Relaxed surfaces of InBiSe2 (R-3m)

Miller indices refer to the conventional cell with roughly a = 4.2 Å, c = 22.1 Å. A slab's termination, or an adsorbate's site, needn't be the most stable one. Unless it was free, the lattice is the bulk crystal's, which may come from another functional.

A (0001) slab (4 Bi, 4 In and 8 Se atoms), relaxed in r2SCAN+rVV10:
16
Lattice="4.2559 0 0 0 7.3714 0 0 0 28.7659" pbc="T T F"
In 0 0.036 7.405
Se 0 2.417 9.143
Se 2.128 6.193 9.101
Bi 2.128 1.256 10.726
Bi 0 4.916 10.849
Se 2.128 3.721 12.457
Se 0 7.328 12.488
In 0 2.412 14.397
In 2.128 6.188 14.368
Se 2.128 1.272 16.278
Se 0 4.879 16.309
Bi 2.128 3.684 17.917
Bi 0 7.344 18.04
Se 2.128 6.183 19.623
Se 0 2.407 19.665
In 2.128 1.192 21.361

A (0001) slab (2 Bi, 2 In and 4 Se atoms), relaxed in r2SCAN+rVV10 with the first 4 atoms held:
8
Lattice="4.2559 0 0 -2.1279 3.6857 0 0 0 26.873" pbc="T T F"
Se 2.128 1.229 10.597
In 0 0 12.49
Se 0 2.457 14.383
Bi 2.128 1.229 16.067
Se 0 0 7.248
Bi 0 2.457 8.729
Se 0 0 17.919
In 0 2.457 19.626

A (10-17) slab (14 Bi, 14 In and 28 Se atoms), relaxed in r2SCAN+rVV10:
56
Lattice="8.5117 0 0 -2.1279 11.1858 0 0 0 30.958" pbc="T T F"
In 6.39 11.125 7.386
Se -0.072 9.094 8.009
Se 4.329 9.097 8.021
Bi 2.125 6.965 8.637
Bi 6.386 7.146 8.592
Se 0.041 5.073 9.009
Se 4.213 5.075 9.017
In 2.136 2.931 9.486
In 6.369 2.943 9.576
Se -0.019 0.702 10.296
Se 4.272 0.695 10.257
Bi 0.02 9.926 10.709
Bi 4.236 9.932 10.714
Se 2.113 7.842 11.265
Se 6.397 7.841 11.275
In -0.008 5.623 11.913
In 4.262 5.644 11.93
Se 2.128 3.477 12.58
Se 6.383 3.488 12.582
Bi 4.253 1.478 13.109
Bi 0.004 1.469 13.206
Se -0.007 10.632 13.689
Se 4.262 10.635 13.708
In 2.138 8.49 14.314
In 6.374 8.501 14.302
Se 0.002 6.34 14.982
Se 4.253 6.34 15.017
Bi 2.145 4.322 15.461
Bi 6.367 4.327 15.497
Se 4.259 2.31 15.941
Se -0.002 2.31 15.976
In 6.373 0.16 16.644
In 2.138 0.149 16.656
Se 2.121 9.201 17.25
Se 6.39 9.204 17.269
Bi -0.004 7.18 17.752
Bi 4.259 7.172 17.849
Se 2.129 5.161 18.376
Se 6.384 5.173 18.378
In 0.008 3.026 19.045
In 4.25 3.006 19.028
Se 2.114 0.809 19.683
Se 6.399 0.808 19.693
Bi 2.148 9.904 20.244
Bi 6.364 9.909 20.249
Se 0.019 7.948 20.662
Se 4.239 7.955 20.701
In 2.142 5.707 21.382
In 6.376 5.719 21.472
Se -0.041 3.577 21.949
Se 4.299 3.574 21.941
Bi 6.387 1.684 22.321
Bi 2.126 1.503 22.366
Se 2.055 10.739 22.937
Se 6.456 10.741 22.949
In -0.006 8.711 23.572

A (10-14) slab (5 Bi, 5 In and 10 Se atoms), relaxed in r2SCAN+rVV10:
20
Lattice="4.2559 0 0 0 8.6784 0 0 0 26.7298" pbc="T T F"
In 2.128 2.26 7.252
Se 0 4.608 7.397
Se 0 0.04 7.455
Bi 2.128 6.557 7.516
Bi 0 0.174 10.293
Se 2.128 2.233 10.35
In 0 4.429 10.307
Se 2.128 6.696 10.323
Se 0 0.169 13.296
Bi 2.128 2.252 13.365
Se 0 4.335 13.433
In 2.128 6.591 13.365
In 0 0.075 16.423
Se 2.128 2.271 16.38
Bi 0 4.33 16.437
Se 2.128 6.487 16.407
Bi 2.128 6.626 19.214
Se 0 4.464 19.275
Se 0 8.575 19.333
In 2.128 2.244 19.478

A (1 0 -1 10) slab (7 Bi, 7 In and 14 Se atoms), relaxed in r2SCAN+rVV10:
28
Lattice="4.2559 0 0 0 14.2162 0 0 0 27.2605" pbc="T T F"
Se 0 2.656 7.356
Bi 2.128 0.929 8.184
In 0 8.088 8.318
Se 0 13.101 9.006
Se 2.128 6.077 9.162
In 2.128 11.141 9.58
Bi 0 4.033 9.853
Se 2.128 2.141 10.735
Se 0 8.917 11.078
In 0 14.126 11.695
Bi 2.128 7.055 11.892
Se 0 5.101 12.641
Se 2.128 12.12 12.625
In 2.128 3.185 13.63
Bi 0 10.293 13.63
Se 0 1.27 14.619
Se 2.128 8.467 14.636
Bi 2.128 13.531 15.368
In 0 6.46 15.566
Se 0 11.669 16.182
Se 2.128 4.229 16.525
Bi 0 2.337 17.408
In 2.128 9.445 17.681
Se 2.128 0.293 18.099
Se 0 7.486 18.254
In 0 12.499 18.943
Bi 2.128 5.441 19.077
Se 0 3.714 19.905
